Relaxed crystal structures

Ta2NiP (Pnma), relaxed in r2SCAN:
{"group": "Pbnm", "cell": {"a": 6.985, "b": 9.365, "c": 3.483}, "sites": [["Ta", "4c", 0.8759, 0.9028, 0.25], ["Ta", "4c", 0.3772, 0.9046, 0.25], ["Ni", "4c", 0.874, 0.1812, 0.25], ["P", "4c", 0.372, 0.1792, 0.25]]}

Ta5NiP2 (Ima2), relaxed in r2SCAN:
{"group": "Ima2", "cell": {"a": 11.947, "b": 6.365, "c": 6.375}, "sites": [["Ta", "4b", 0.25, -0.0015, 0], ["Ta", "8c", 0.4016, 0.6695, 0.1657], ["Ta", "8c", 0.3984, 0.3317, 0.8291], ["Ni", "4b", 0.25, 0.8763, 0.3776], ["P", "4b", 0.25, 0.1199, 0.6225], ["P", "4a", 0, 0, 0.0015]]}

U2NiP (Pnma), relaxed in r2SCAN:
{"group": "Pbnm", "cell": {"a": 7.776, "b": 10.591, "c": 3.784}, "sites": [["U", "4c", 0.8829, 0.9028, 0.25], ["U", "4c", 0.3588, 0.9058, 0.25], ["Ni", "4c", 0.8821, 0.191, 0.25], ["P", "4c", 0.3804, 0.1797, 0.25]]}

Ta4NiP2 (Cmcm), relaxed in r2SCAN:
{"group": "Cmcm", "cell": {"a": 3.525, "b": 9.434, "c": 12.592}, "sites": [["Ta", "4a", 0, 0, 0], ["Ta", "4c", 0, 1.0049, 0.25], ["Ta", "8f", 0, 0.3072, 0.1026], ["Ni", "4c", 0, 0.7353, 0.25], ["P", "8f", 0, 0.597, 0.117]]}

Ta2NiP (Pmn21), relaxed in r2SCAN:
{"group": "Pmn2_1", "cell": {"a": 3.48, "b": 6.61, "c": 4.967}, "sites": [["Ta", "2a", 0, 0.9204, 0.125], ["Ta", "2a", 0, 0.4234, 0.3956], ["Ni", "2a", 0, 0.7896, 0.632], ["P", "2a", 0, 0.2877, 0.8863]]}

Ta2NiP (Amm2), relaxed in r2SCAN:
{"group": "Amm2", "cell": {"a": 3.486, "b": 10.443, "c": 9.395}, "sites": [["Ta", "2a", 0, 0, 0.903], ["Ta", "4d", 0, 0.3338, 0.9038], ["Ta", "2b", 0.5, 0, 0.5946], ["Ta", "4e", 0.5, 0.3333, 0.5947], ["Ni", "2a", 0, 0, 0.1809], ["P", "4d", 0, 0.3323, 0.1798], ["P", "2b", 0.5, 0, 0.3193], ["Ni", "4e", 0.5, 0.3319, 0.3174]]}
